Relaxed structures: amorphous SiO2/HfO2 with an oxide layer of 50% Gd and 50% Sn

Each slab has the added oxide between SiO2 below and HfO2 above. Learned potentials melted, quenched and relaxed it. DFT then relaxed only its middle, for up to 12 steps.

A slab (Gd4Hf24O110Si24Sn4), relaxed in r2SCAN:
166
Lattice="10.5 0 0 0 10.5 0 0 0 30" pbc="T T F"
O 4.485 0.013 5.056
O 4.401 7.62 5.119
O 4.502 2.638 5.602
O 2.312 8.982 5.696
Si 3.951 9.093 5.655
O 3.802 5.15 5.798
Si 5.057 1.201 6.053
O 6.688 1.162 6.218
O 2.048 3.235 6.43
Si 3.596 3.694 6.446
Si 4.222 6.594 6.399
O 0.42 6.954 6.833
Si 1.615 8.083 6.905
O 8.996 0.065 7.105
O 10.227 4.294 7.055
O 5.656 6.439 7.142
O 4.698 9.013 7.118
O 8.428 6.353 7.331
O 2.917 7.122 7.314
Si 7.608 0.792 7.534
Si 0.862 3.185 7.53
O 4.47 0.941 7.57
Si 9.959 5.845 7.572
O 0.477 1.61 7.713
O 0.916 9.347 7.706
Si 10.395 0.1 7.967
O 4.059 3.789 7.994
Si 6.963 6.134 8.034
O 6.933 4.547 8.324
Si 5.059 10.08 8.266
O 8.03 2.126 8.405
O 6.671 10.283 8.433
O 1.39 3.783 8.957
O 10.123 5.842 9.17
Si 7.308 3.271 9.285
O 6.738 7.065 9.345
Si 4.641 3.839 9.513
O 10.01 10.367 9.562
O 5.813 2.748 9.697
O 4.369 9.958 9.687
O 5.148 5.239 10.22
O 0.418 7.972 10.345
Si 1.943 4.106 10.416
O 3.398 3.455 10.465
Si 0.299 6.379 10.538
Si 5.665 6.74 10.53
O 8.19 3.58 10.569
O 1.796 5.699 10.616
O 4.313 7.616 10.628
Si 10.024 9.25 10.741
Si 3.913 9.149 11.001
O 8.54 8.689 11.094
O 2.342 9.465 11.243
O 1.199 3.404 11.752
O 9.972 5.9 11.816
O 6.537 7.104 11.876
O 0.03 9.893 12.162
Gd 9.159 4.005 12.372
Si 7.702 8.134 12.357
O 4.553 9.591 12.383
Si 1.613 9.996 12.598
O 6.048 1.759 12.704
O 1.861 1.094 12.815
Si 2.052 2.666 12.973
O 3.626 3.061 12.986
O 7.005 9.49 12.993
Sn 7.596 0.785 13.46
O 9.106 1.955 13.626
O 7.517 5.044 13.578
Si 4.899 2.342 13.667
O 8.466 7.591 13.668
O 2.002 9.229 13.962
O 5.064 5.941 14.241
O 2.482 5.813 14.256
O 1.399 3.161 14.393
Gd 4.94 9.413 14.398
Si 6.25 4.881 14.523
O 5.634 3.414 14.642
O 4.265 1.208 14.662
O 9.693 4.493 14.736
Hf 8.747 6.244 15.049
O 6.79 0.388 15.233
Si 3.758 6.059 15.193
Sn 1.013 5.072 15.29
O 0.168 6.935 15.273
Gd 10.36 1.889 15.584
O 9.542 10.212 15.604
O 3.789 7.568 15.815
O 1.679 0.792 15.86
Gd 0.989 8.977 15.907
O 6.914 5.345 15.956
O 6.556 8.266 16.015
O 3.66 4.936 16.397
Hf 3.456 1.196 16.493
Hf 7.781 9.811 16.563
O 4.164 9.934 16.629
O 0.696 4.271 17.087
O 8.952 6.418 17.131
O 5.249 2.516 17.397
Sn 5.01 8.224 17.36
O 8.004 1.042 17.72
O 8.258 3.849 17.915
Sn 7.16 5.619 17.937
O 2.869 2.551 18.023
O 9.269 9.238 18.008
O 0.154 1.842 18.091
Hf 4.171 4.154 18.145
O 1.04 7.681 18.056
O 5.131 6.295 18.191
O 6.295 9.595 18.256
O 1.934 10.312 18.301
Hf 6.84 2.458 18.589
Hf 10.133 3.816 18.659
Hf 9.548 7.383 18.893
Hf 9.484 0.469 19.013
O 6.019 4.252 19.146
O 7.514 7.155 19.063
O 3.928 8.263 19.076
Hf 1.985 1.451 19.449
Hf 2.001 8.696 19.473
O 9.892 5.489 19.857
O 8.831 2.318 19.973
O 3.386 4.967 19.964
O 5.944 1.48 20.114
O 0.919 3.224 20.242
Hf 6.362 9.929 20.19
Hf 4.514 6.701 20.332
O 0.178 8.427 20.349
O 8.28 10.014 20.437
O 0.37 0.637 20.559
O 3.387 2.333 20.743
O 2.775 10.346 20.741
O 5.807 8.224 21.055
O 8.561 7.359 21.256
O 2.86 7.46 21.281
Hf 2.369 3.975 21.589
Hf 10.027 2.197 21.671
Hf 4.965 2.06 21.965
Hf 9.701 5.773 21.964
O 5.476 5.946 21.979
Hf 9.578 9.1 21.979
O 5.77 0.094 22.124
O 1.225 5.465 22.268
Hf 2.129 0.373 22.503
O 9.319 3.798 22.55
O 9.277 0.63 22.646
Hf 6.991 7.417 22.585
O 1.377 2.302 22.676
O 6.799 2.505 22.841
O 4.011 3.925 22.778
O 0.843 9.429 22.807
O 10.257 7.339 23.055
Hf 1.848 7.497 23.059
O 7.933 9.096 23.202
O 3.845 1.116 23.327
O 8.055 5.839 23.291
Hf 4.885 9.681 23.741
Hf 7.567 0.754 23.762
Hf 4.652 5.639 23.801
O 2.965 9.23 23.759
O 5.45 7.709 23.911
Hf 7.691 3.881 23.976
O 2.898 6.37 24.303
O 6.037 4.64 24.775
O 6.125 0.062 24.931
O 8.289 2.226 24.88

A slab (Gd4Hf24O110Si24Sn4), relaxed in r2SCAN:
166
Lattice="10.5 0 0 0 10.5 0 0 0 29" pbc="T T F"
O 0.985 2.749 5.145
O 1.237 5.369 5.271
O 4.037 5.784 5.343
O 2.121 0.061 5.519
O 10.129 0.573 5.519
O 2.299 7.861 5.497
O 9.185 4.072 5.727
Si 0.334 4.105 5.842
O 6.572 4.59 5.83
Si 2.515 6.272 5.819
O 8.583 8.67 5.824
Si 1.067 1.28 5.854
O 7.373 2.01 5.907
O 6.233 7.219 5.891
Si 5.492 5.781 6.157
Si 7.741 3.559 6.358
Si 1.964 9.177 6.394
Si 9.562 9.841 6.432
O 6.373 9.893 6.364
Si 7.108 8.425 6.523
Si 7.122 0.737 6.922
O 0.416 9.106 6.944
O 8.574 0.166 7.449
O 1.441 1.63 7.423
O 0.587 4.054 7.443
O 2.531 6.176 7.437
O 5.068 5.57 7.717
O 2.905 9.26 7.72
O 7.752 3.458 8.014
O 3.155 3.699 7.987
O 7.347 8.009 8.082
O 6.284 1.317 8.178
Si 1.657 3.068 8.159
Si 3.575 5.255 8.271
Si 6.793 2.6 9.079
Si 2.731 9.438 9.294
O 1.575 0.026 9.572
O 1.129 2.786 9.662
O 5.339 3.109 9.671
Si 7.458 8.225 9.689
O 4.187 9.871 9.78
O 3.647 5.501 9.87
O 2.268 8.076 10.051
O 6.682 6.908 10.189
O 6.724 9.58 10.18
Si 1.535 1.392 10.418
O 7.685 2.37 10.416
O 8.899 8.261 10.497
O 3.073 1.691 10.753
Si 4.508 2.401 10.92
Si 5.352 10.059 10.867
O 5.436 1.119 11.306
O 7.552 4.752 11.371
Si 3.979 5.266 11.455
O 0.458 1.048 11.554
Si 6.821 6.155 11.607
Si 7.754 3.212 11.844
O 4.131 3.702 11.819
Sn 1.893 7.668 11.892
O 0.064 6.876 11.979
O 5.274 6.014 12.068
Si 9.18 7.803 12.065
O 9.361 3.082 12.23
O 2.631 5.85 12.178
O 4.965 9.189 12.184
O 7.821 7.047 12.54
Si 10.274 1.842 12.798
O 6.718 2.88 13.013
Gd 0.649 4.705 13.098
O 9.594 8.916 13.146
O 2.451 8.711 13.419
O 3.825 1.57 13.644
O 0.993 2.528 13.569
O 9.325 0.902 13.665
Sn 4.293 10.136 13.774
O 9.617 5.164 14.337
Si 9.623 9.98 14.407
O 5.96 0.362 14.554
Hf 5.438 2.616 14.665
O 4.542 4.427 14.904
O 1.875 4.983 14.925
O 0.647 10.104 15.014
Gd 2.122 1.585 15.382
Sn 1.949 8.489 15.538
O 8.467 9.694 15.472
O 3.442 9.821 15.527
Si 3.307 5.164 15.712
O 3.454 6.852 15.786
O 7.067 2.228 16.033
O 4.147 2.108 16.16
Gd 10.396 5.135 16.224
O 0.443 7.415 16.152
Sn 6.937 0.199 16.256
O 0.668 2.92 16.323
O 3.18 4.454 17.227
O 6.281 9.153 17.405
O 1.995 9.148 17.61
O 9.095 1.18 17.94
O 9.136 3.78 17.866
O 9.232 6.427 17.922
Gd 4.077 7.698 17.865
O 5.852 1.153 17.968
O 2.19 1.488 17.958
O 5.8 3.738 17.983
O 5.98 6.531 17.998
Hf 4.112 2.607 18.098
O 2.096 6.623 18.134
O 9.232 8.96 18.056
Hf 0.25 2.427 18.153
Hf 7.467 2.627 18.254
Hf 0.457 7.836 18.296
Hf 7.596 7.771 18.337
O 0.678 4.081 19.256
O 4.039 9.361 19.342
Hf 2.276 10.459 19.359
Hf 9.256 5.146 19.504
Hf 2.366 5.239 19.484
Hf 5.738 5.155 19.472
Hf 5.747 10.403 19.529
Hf 9.239 10.37 19.514
O 3.934 3.993 19.653
O 0.592 9.315 19.712
O 7.515 4.044 19.752
O 7.413 9.227 19.763
O 0.433 1.281 19.901
O 4.037 1.315 19.866
O 7.498 1.316 19.931
O 4.068 6.518 19.899
O 0.373 6.547 19.974
O 7.605 6.547 19.965
O 2.249 0.142 21.578
O 5.758 0.146 21.576
O 9.259 0.145 21.571
O 2.247 5.394 21.58
O 5.756 5.399 21.576
O 9.254 5.398 21.582
O 2.252 2.666 21.778
O 5.754 2.67 21.768
O 9.253 2.673 21.77
O 2.262 7.919 21.775
O 5.761 7.922 21.766
O 9.264 7.92 21.774
Hf 0.5 1.552 22.061
Hf 4.004 1.555 22.063
Hf 7.506 1.554 22.057
Hf 0.51 6.803 22.068
Hf 4.011 6.806 22.061
Hf 7.51 6.805 22.062
Hf 2.252 4.138 23.163
Hf 5.755 4.139 23.157
Hf 9.253 4.138 23.163
Hf 2.262 9.388 23.163
Hf 5.763 9.387 23.158
Hf 9.264 9.391 23.159
O 0.505 0.177 23.532
O 4.007 0.179 23.531
O 7.515 0.179 23.527
O 0.504 5.427 23.54
O 4.003 5.429 23.529
O 7.502 5.431 23.535
O 0.499 2.986 23.59
O 4.006 2.99 23.588
O 7.502 2.988 23.586
O 0.515 8.235 23.595
O 4.017 8.238 23.59
O 7.51 8.238 23.588

A slab (Gd4Hf24O110Si24Sn4), relaxed in r2SCAN:
166
Lattice="10.5 0 0 0 10.5 0 0 0 29" pbc="T T F"
O 5.09 1.649 5.206
O 2.459 2.173 5.221
O 3.092 10.142 5.188
O 7.808 2.2 5.471
O 2.63 7.328 5.495
Si 3.602 1.123 5.691
O 6.095 4.151 5.732
O 10.441 2.784 5.786
O 9.418 0.23 5.949
Si 6.279 2.517 5.922
O 2.141 4.635 5.879
O 0.182 6.115 5.941
Si 3.26 8.761 6.038
Si 1.507 3.139 6.118
Si 9.194 1.832 6.247
Si 1.749 6.162 6.271
O 4.846 8.746 6.262
O 8.343 5.433 6.378
O 9.32 8.074 6.505
Si 6.777 5.261 6.723
O 6.265 6.781 6.678
O 7.219 9.412 6.801
Si 9.443 6.507 6.877
Si 8.832 9.543 6.902
Si 6.088 8.315 7.168
O 3.617 1.126 7.322
O 6.202 2.205 7.521
O 2.619 8.9 7.516
O 1.699 2.822 7.713
O 8.988 1.961 7.872
O 1.749 6.509 7.879
O 6.53 4.688 8.222
Si 3.077 2.262 8.349
O 4.138 3.494 8.449
O 9.324 9.931 8.4
O 9.465 6.393 8.509
Si 5.746 3.326 8.599
Si 2.61 7.685 8.591
O 5.972 8.357 8.801
O 3.969 6.852 8.904
Si 9.093 0.865 9.136
O 0.296 4.456 9.799
Si 5.128 7.443 9.835
O 1.726 8.281 9.802
O 2.857 1.698 9.851
Si 9.785 5.714 9.92
O 10.41 1.288 9.999
O 7.801 0.656 10.104
O 6.447 3.175 10.095
O 8.325 5.231 10.436
O 5.207 0.598 10.558
O 5.722 6.152 10.591
O 4.399 8.368 10.909
Sn 0.27 2.915 10.989
Si 7.564 3.936 11.029
O 10.418 6.776 10.981
Si 3.764 1.108 11.102
Si 0.922 8.024 11.187
Si 6.683 0.454 11.289
O 8.818 3.033 11.586
O 2.909 10.354 11.701
O 0.098 9.282 11.794
O 6.745 9.398 11.924
Si 5.549 5.647 12.13
Si 3.401 8.864 12.088
O 3.979 2.229 12.204
O 2.164 7.827 12.25
O 6.746 4.521 12.355
O 6.811 1.433 12.528
O 1.321 3.329 12.563
O 4.114 5.13 12.568
O 6.135 6.953 12.955
Si 6.007 8.625 13.14
O 4.417 8.925 13.343
Sn 3.156 3.54 13.382
Si 10.231 9.487 13.38
O 9.617 0.478 13.623
Gd 8.3 2.344 13.797
O 9.506 8.07 13.837
O 9.184 4.486 14.275
Gd 8.061 6.402 14.34
O 0.987 9.448 14.492
O 6.651 8.747 14.604
O 3.776 3.345 15.173
O 1.077 2.84 15.516
O 1.335 6.164 15.479
Sn 0.26 7.89 15.692
Gd 0.133 0.845 15.793
Hf 0.084 4.54 15.757
O 8.722 2.205 15.893
O 3.947 6.695 15.918
Sn 5.393 8.01 16.041
O 6.833 6.43 16.15
O 9.409 6.42 16.145
O 9.524 9.349 16.341
O 4.053 9.483 16.399
Gd 2.958 2.859 17.194
Hf 2.786 6.222 17.409
O 9.476 4.299 17.464
O 1.494 4.556 17.51
O 1.34 7.994 17.539
O 1.849 0.723 17.56
O 6.501 8.602 17.602
Hf 8.125 5.966 17.745
O 7.106 0.87 17.788
O 9.68 0.918 17.794
O 6.988 4.167 17.766
Hf 8.349 2.552 17.893
Hf 2.943 9.491 18.008
Hf 8.409 9.703 18.003
O 4.034 4.827 18.132
O 8.83 7.771 18.323
O 3.86 7.606 18.499
O 4.658 2.39 18.627
Hf 5.608 4.21 19.157
O 4.474 9.935 19.232
Hf 0.547 0.92 19.285
Hf 5.812 0.929 19.291
Hf 0.39 4.359 19.26
Hf 5.619 8.115 19.314
O 9.715 2.683 19.435
O 6.553 6.201 19.418
Hf 0.111 7.733 19.355
O 9.586 5.887 19.451
O 9.81 9.671 19.491
O 1.635 6.193 19.648
O 1.75 2.66 19.66
O 1.776 9.665 19.747
O 6.973 2.627 19.778
O 7.013 9.646 19.798
O 0.565 0.912 21.361
O 5.814 0.906 21.373
O 0.56 4.407 21.362
O 5.81 4.401 21.375
O 0.562 7.909 21.363
O 5.811 7.897 21.375
O 3.094 0.906 21.557
O 8.342 0.904 21.567
O 3.09 4.41 21.559
O 8.337 4.402 21.575
O 3.092 7.909 21.559
O 8.34 7.904 21.57
Hf 1.976 2.658 21.84
Hf 1.975 6.158 21.843
Hf 1.977 9.658 21.843
Hf 7.226 2.652 21.862
Hf 7.226 6.153 21.861
Hf 7.229 9.654 21.857
Hf 4.56 0.905 22.954
Hf 9.818 0.905 22.952
Hf 4.559 4.406 22.955
Hf 9.817 4.403 22.954
Hf 4.559 7.905 22.955
Hf 9.816 7.905 22.953
O 0.613 2.658 23.319
O 5.856 2.652 23.334
O 0.612 6.156 23.32
O 5.856 6.15 23.334
O 0.611 9.66 23.318
O 5.855 9.654 23.324
O 3.413 2.657 23.37
O 8.67 2.651 23.387
O 3.413 6.159 23.375
O 8.671 6.156 23.383
O 3.412 9.656 23.378
O 8.669 9.656 23.383

A slab (Gd4Hf24O110Si24Sn4), relaxed in r2SCAN:
166
Lattice="10.5 0 0 0 10.5 0 0 0 29" pbc="T T F"
O 4.387 8.602 5.062
O 2.157 7.042 5.202
O 7.006 9.18 5.227
O 1.742 9.541 5.28
O 4.971 0.527 5.472
O 9.665 8.575 5.489
Si 2.89 8.423 5.638
Si 5.517 9.542 5.779
O 5.868 2.868 5.917
O 2.182 4.626 5.942
O 10.315 5.756 5.882
O 10.125 0.453 6.01
O 7.888 6.806 5.986
O 8.047 4.34 6.086
Si 8.16 8.385 6.061
Si 0.329 9.527 6.1
O 3.144 2.26 6.225
Si 1.388 6 6.179
Si 4.702 1.822 6.383
O 0.4 2.81 6.4
Si 8.85 5.644 6.55
Si 1.938 3.24 6.705
Si 7.188 3.207 6.808
Si 9.874 1.693 6.981
O 8.286 2.009 6.964
O 3.113 8.473 7.254
O 5.635 9.435 7.392
O 0.643 9.047 7.637
O 1.496 6.551 7.711
O 8.072 8.752 7.655
O 4.987 1.571 7.976
O 8.966 5.626 8.174
Si 1.843 8.073 8.179
O 1.97 3.516 8.289
O 6.578 3.609 8.278
O 10.328 1.296 8.466
Si 6.776 9.222 8.519
Si 5.51 2.683 9.03
O 4.216 3.521 9.43
O 6.187 8.076 9.523
O 7.176 10.492 9.458
O 2.197 1.409 9.697
Si 2.69 2.993 9.651
Si 8.923 5.517 9.745
O 2.161 8.082 9.754
Si 0.579 1.169 9.862
O 8.798 3.938 10.059
O 6.024 2.113 10.438
O 10.272 6.144 10.369
O 7.779 6.332 10.494
O 0.256 10.23 10.499
Si 6.324 6.966 10.696
Si 7.032 0.873 10.828
O 5.221 5.823 10.839
O 0.147 2.321 10.938
O 2.586 3.48 11.181
O 8.426 1.567 11.288
Si 2.362 7.765 11.333
Si 9.174 3.11 11.388
O 3.878 8.125 11.743
O 1.807 6.301 11.815
Si 0.213 5.872 11.906
O 6.374 0.116 12.062
Si 0.291 9.809 12.058
Gd 4.486 4.328 12.216
O 10.47 4.277 12.182
O 6.407 7.686 12.236
O 1.432 8.73 12.237
O 8.078 3.683 12.567
O 9.319 9.368 12.63
Gd 1.415 2.743 12.96
O 9.792 6.606 13.019
Si 4.897 7.778 12.982
O 0.57 0.555 13.057
O 4.395 6.349 13.532
O 2.722 4.331 13.58
Sn 8.368 7.864 13.762
O 4.6 1.781 13.906
Hf 5.853 0.241 13.982
Sn 9.224 0.529 14.13
O 9.859 2.544 14.104
Si 8.347 3.205 14.093
O 4.933 8.953 14.086
O 7.502 1.792 14.345
O 7.664 9.688 14.487
O 5.324 4.168 14.719
O 7.008 6.836 14.756
Sn 3.52 5.3 15.097
O 8.277 4.354 15.222
O 9.55 7.805 15.438
O 10.14 0.15 15.78
Hf 4.773 2.402 15.861
O 5.423 0.49 16.035
O 2.953 3.293 15.96
Hf 6.569 5.369 15.983
O 1.94 6.122 15.979
Gd 10.088 5.801 16.176
O 4.737 6.211 16.521
Hf 9.719 9.185 16.907
O 5.896 3.605 17.145
Gd 5.496 8.966 17.119
O 7.87 6.032 17.434
O 3.507 8.428 17.597
O 7.886 9.353 17.612
Hf 2.026 3.072 17.748
O 0.533 4.507 17.744
O 0.429 7.348 17.651
O 0.635 1.748 17.812
Hf 2.617 6.783 17.856
O 3.803 2.042 18.069
O 3.217 4.847 18.412
O 0.193 9.631 18.619
Hf 4.938 3.923 18.871
O 5.542 10.35 19.021
O 6.306 7.94 19.339
Hf 7.552 6.423 19.387
Hf 0.272 1.009 19.601
O 6.053 5.25 19.623
Hf 0.215 7.863 19.559
Hf 7.447 9.758 19.574
Hf 4.018 0.866 19.746
Sn 0.04 4.253 19.667
O 9.612 5.966 19.685
O 1.704 3.009 19.901
O 2.056 7.313 19.856
O 2.153 0.424 20.005
O 8.911 0.377 20.003
O 9.375 2.756 20.016
O 5.304 2.441 20.122
O 8.761 8.14 20.093
O 0.307 4.138 21.689
O 3.808 4.138 21.69
O 7.31 4.135 21.689
O 0.316 9.389 21.684
O 3.814 9.384 21.685
O 7.309 9.387 21.688
O 0.308 1.613 21.882
O 3.811 1.61 21.876
O 7.306 1.61 21.88
O 0.305 6.861 21.883
O 3.808 6.859 21.886
O 7.313 6.857 21.877
Hf 2.059 2.728 22.169
Hf 5.557 2.729 22.171
Hf 9.057 2.727 22.171
Hf 2.058 7.975 22.168
Hf 5.561 7.975 22.169
Hf 9.058 7.977 22.168
Hf 0.31 0.14 23.269
Hf 3.811 0.14 23.267
Hf 7.307 0.142 23.271
Hf 0.304 5.39 23.274
Hf 3.805 5.389 23.276
Hf 7.309 5.391 23.273
O 2.056 4.094 23.644
O 5.555 4.097 23.645
O 9.056 4.097 23.644
O 2.063 9.344 23.64
O 5.562 9.347 23.642
O 9.062 9.35 23.636
O 2.062 1.286 23.692
O 5.556 1.29 23.698
O 9.056 1.29 23.698
O 2.052 6.536 23.698
O 5.561 6.538 23.696
O 9.054 6.542 23.703

A slab (Gd4Hf24O110Si24Sn4), relaxed in r2SCAN:
166
Lattice="10.5 0 0 0 10.5 0 0 0 29" pbc="T T F"
O 1.002 2.716 5.206
O 2.278 7.878 5.227
O 2.104 0.169 5.268
O 9.487 4.816 5.323
O 1.642 5.239 5.334
O 3.65 2.209 5.471
O 10.461 9.365 5.53
Si 0.465 4.179 5.748
Si 2.14 1.703 5.82
Si 1.547 9.244 5.809
O 4.192 6.049 5.913
Si 2.596 6.413 5.932
O 9.032 7.354 5.913
O 7.857 9.764 5.876
O 6.905 5.936 5.971
O 5.622 3.816 6.07
O 6.033 1.217 6.242
Si 8.516 5.862 6.184
Si 9.152 8.893 6.342
Si 4.952 2.414 6.418
Si 5.515 5.344 6.585
Si 6.982 0.121 6.945
O 0.287 3.91 7.338
O 1.738 9.137 7.413
O 2.01 1.713 7.457
O 2.138 6.531 7.487
O 8.753 5.523 7.748
O 6.092 9.52 7.775
O 8.085 0.843 7.928
O 4.447 2.524 7.969
O 9.304 9.105 7.977
O 5.449 5.414 8.221
O 3.814 0.083 8.336
Si 2.284 7.912 8.31
Si 9.769 4.477 8.438
Si 3.244 1.565 8.499
O 3.886 8.082 8.558
Si 4.805 9.402 8.746
Si 9.034 10.453 8.919
O 8.977 3.358 9.277
O 10.462 0.528 9.403
O 0.01 5.434 9.555
O 1.557 7.486 9.649
Si 5.548 5.264 9.824
O 2.458 1.507 9.917
O 8.02 10.382 10.215
O 4.279 4.382 10.263
O 6.875 4.491 10.297
O 5.263 9.269 10.311
Si 1.009 6.213 10.549
Si 1.102 0.79 10.568
Si 8.231 3.713 10.697
O 5.437 6.677 10.652
O 5.709 1.488 11.02
O 1.953 4.996 11.125
O 1.446 9.82 11.184
Si 7.236 0.848 11.271
Si 4.825 8.048 11.289
O 8.068 2.247 11.448
Si 3.354 4.335 11.583
O 3.258 7.921 11.611
O 0.577 1.798 11.676
O 9.141 4.473 11.761
O 0.703 7.208 11.828
O 3.426 2.749 12.044
Si 1.758 8.483 12.068
Si 4.55 1.593 12.184
O 4.112 0.076 12.525
O 7.208 0.001 12.639
O 5.529 8.139 12.833
O 3.958 5.088 12.872
Gd 10.07 3.021 13.099
O 1.764 8.777 13.639
O 5.307 1.9 13.697
O 6.843 5.335 13.687
Sn 5.187 6.287 13.785
Sn 5.68 10.144 13.821
O 0.778 4.692 13.973
O 10.05 1.303 14.509
O 8.289 2.991 15.012
Sn 4.153 2.702 15.226
O 4.085 6.859 15.231
Si 0.249 5.37 15.314
O 9.201 5.995 15.284
O 4.413 10.048 15.354
O 7.205 10.172 15.371
Sn 7.513 4.8 15.49
Gd 2.743 8.443 15.499
Hf 8.685 1.165 15.84
O 5.739 3.718 15.895
O 1.022 6.703 15.955
Gd 8.504 8.149 16.021
O 6.758 6.642 16.193
O 0.181 4.168 16.41
O 9.83 9.938 16.403
O 4.369 1.909 17.258
Gd 5.551 10.353 17.283
O 7.098 1.581 17.635
O 9.708 1.709 17.603
O 7.584 4.474 17.569
O 4.371 8.379 17.561
O 1.753 8.757 17.693
O 1.69 1.624 17.846
O 7.07 8.686 17.756
Hf 5.738 6.987 17.944
Hf 5.814 3.277 17.97
O 2.095 5.073 17.958
O 4.977 5.138 18.023
Hf 0.842 6.768 18.011
Hf 0.493 10.465 17.996
O 9.597 7.873 18.092
Hf 0.544 3.436 18.197
O 10.127 5.383 18.735
O 4.248 10.432 19.178
Hf 8.333 1.536 19.28
Hf 3.141 1.606 19.276
Hf 3.196 8.674 19.296
Hf 8.356 4.876 19.355
Hf 3.424 5.084 19.398
Hf 8.248 8.725 19.364
O 9.554 10.325 19.357
O 4.366 3.218 19.476
O 9.531 3.183 19.576
O 7.25 6.772 19.601
O 4.36 6.959 19.61
O 1.842 3.334 19.83
O 7.005 3.275 19.764
O 1.796 7.001 19.768
O 1.768 10.337 19.778
O 7.085 10.367 19.82
O 2.966 1.594 21.438
O 8.213 1.59 21.426
O 2.97 5.091 21.444
O 8.216 5.097 21.428
O 2.967 8.587 21.437
O 8.215 8.588 21.432
O 0.442 1.592 21.627
O 5.687 1.582 21.626
O 0.443 5.089 21.632
O 5.692 5.085 21.635
O 0.441 8.59 21.626
O 5.69 8.583 21.632
Hf 1.56 3.34 21.926
Hf 6.803 3.334 21.91
Hf 1.561 6.84 21.923
Hf 6.809 6.835 21.92
Hf 1.558 10.339 21.917
Hf 6.804 10.335 21.915
Hf 4.222 1.581 23.023
Hf 9.47 1.589 23.011
Hf 4.225 5.082 23.028
Hf 9.47 5.089 23.015
Hf 4.222 8.581 23.023
Hf 9.473 8.589 23.014
O 0.118 3.338 23.447
O 2.93 3.334 23.401
O 5.374 3.329 23.445
O 8.178 3.341 23.377
O 0.12 6.841 23.441
O 2.93 6.841 23.4
O 5.374 6.831 23.45
O 8.18 6.84 23.393
O 0.119 10.339 23.44
O 2.931 10.339 23.389
O 5.373 10.331 23.448
O 8.178 10.345 23.384
